Relaxed structures: In0.75Ga0.25As0.625P0.375/In0.875Ga0.125As0.3125P0.6875 on InP(001)

Each layer is strained to the substrate's lattice, and an alloy is one quasirandom cell.

A superlattice of the two layers (As26Ga7In41P22), relaxed in r2SCAN:
96
Lattice="8.3226 0 0 0 8.3226 0 0 0 35.4361" pbc="T T T"
In 4.188 0.025 0.743
In 4.202 4.146 0.771
In 8.275 4.195 0.813
In 8.287 8.291 0.784
As 2.102 4.196 2.291
As 2.101 8.29 2.269
As 6.211 0.088 2.371
As 6.212 4.08 2.415
In 2.121 2.072 3.778
Ga 6.195 2.066 3.814
In 2.179 6.255 3.889
In 6.164 6.263 3.856
As 8.231 2.056 5.155
As 4.245 2.065 5.328
As 8.315 6.265 5.292
P 4.194 6.263 5.457
In 8.286 4.117 6.718
Ga 4.203 4.183 6.67
Ga 4.194 8.308 6.748
In 8.292 0.045 6.796
As 2.197 4.163 8.062
P 2.201 8.318 8.06
P 6.12 0.082 8.166
As 6.125 4.075 8.178
In 2.173 2.035 9.547
Ga 6.133 2.024 9.539
In 2.13 6.284 9.59
In 6.198 6.286 9.592
As 8.216 2.058 10.872
P 4.264 2.058 10.985
P 8.316 6.258 10.993
P 4.174 6.253 11.098
In 8.286 4.164 12.435
In 4.205 0.031 12.506
In 4.202 4.12 12.469
In 8.28 8.315 12.478
As 2.076 0.002 13.981
As 2.075 4.154 13.96
As 6.248 0.077 14.109
As 6.252 4.072 14.072
In 2.07 2.082 15.523
Ga 6.248 2.086 15.505
In 2.122 6.236 15.532
In 6.211 6.224 15.555
As 4.268 2.087 16.947
As 8.212 2.077 16.964
P 4.166 6.231 17.033
As 0.005 6.245 17.054
In 4.193 4.181 18.518
In 4.225 8.298 18.491
In 8.254 0.025 18.575
In 8.289 4.136 18.557
P 2.089 4.151 19.942
As 2.109 0.012 20.011
P 6.232 4.161 20.034
P 6.208 8.322 20.076
In 6.202 2.1 21.524
In 2.116 2.157 21.484
In 2.064 6.169 21.473
In 6.259 6.222 21.514
As 0.023 2.09 23.004
As 4.146 6.128 23.044
P 0.016 6.223 22.954
As 4.132 2.203 23.121
In 0.021 4.22 24.499
In 0.079 8.254 24.457
In 4.092 8.296 24.49
Ga 4.139 4.202 24.551
P 6.147 4.178 25.825
As 6.254 0.001 25.915
P 2.173 4.269 25.923
P 2.079 8.212 26.02
In 2.103 2.103 27.323
Ga 2.109 6.216 27.329
In 6.22 2.16 27.354
In 6.219 6.18 27.363
P 0.113 6.199 28.654
P 4.052 6.223 28.718
P 0.008 2.12 28.752
P 4.153 2.101 28.818
In 8.318 8.294 30.106
In 0.042 4.19 30.21
In 4.17 8.29 30.196
In 4.121 4.196 30.254
P 6.262 4.195 31.634
P 6.275 8.29 31.617
P 2.061 4.19 31.733
As 2.05 8.302 31.703
In 6.269 2.079 33.048
In 6.298 6.244 33.131
In 2.053 2.12 33.172
In 2.02 6.211 33.259
As 4.195 2.094 34.621
As 8.285 2.091 34.704
As 4.205 6.236 34.674
P 8.272 6.234 34.73
